Relaxed crystal structures

K2TaNbO6 (R3m), relaxed in PBEsol:
{"group": "R3m", "cell": {"a": 5.645, "c": 13.844}, "sites": [["K", "3a", 0, 0, 0], ["K", "3a", 0, 0, 0.5], ["Nb", "3a", 0, 0, 0.2535], ["Ta", "3a", 0, 0, 0.7533], ["O", "9b", 0.4999, 0.5001, 0.995], ["O", "9b", 0.4999, 0.5001, 0.4949]]}

Ca2TiGeO6 (P21/m), relaxed in r2SCAN:
{"group": "P2_1/m", "cell": {"a": 5.354, "b": 7.566, "c": 5.31, "beta": 89.94}, "sites": [["Ca", "2e", 0.0339, 0.25, 0.9904], ["Ca", "2e", 0.5372, 0.25, 0.5053], ["Ti", "2b", 0.5, 0, 0], ["Ge", "2c", 0, 0, 0.5], ["O", "2e", 0.4866, 0.25, 0.0672], ["O", "2e", 0.9842, 0.25, 0.4245], ["O", "4f", 0.2806, 0.0365, 0.7091], ["O", "4f", 0.2104, 0.9635, 0.2196]]}

Ca2TiGeO6 (P21/c), relaxed in r2SCAN:
{"group": "P2_1/n", "cell": {"a": 7.541, "b": 7.526, "c": 7.578, "beta": 89.44}, "sites": [["Ca", "4e", 0.7728, 0.2523, 0.7644], ["Ca", "4e", 0.7652, 0.2536, 0.2714], ["Ti", "2a", 0, 0, 0], ["Ti", "2d", 0, 0, 0.5], ["Ge", "2b", 0.5, 0, 0], ["Ge", "2c", 0.5, 0, 0.5], ["O", "4e", 0.9595, 0.2549, 0.028], ["O", "4e", 0.0269, 0.255, 0.4579], ["O", "4e", 0.0352, 0.0349, 0.7497], ["O", "4e", 0.5399, 0.04, 0.2497], ["O", "4e", 0.7454, 0.9652, 0.9638], ["O", "4e", 0.2551, 0.9647, 0.4623]]}
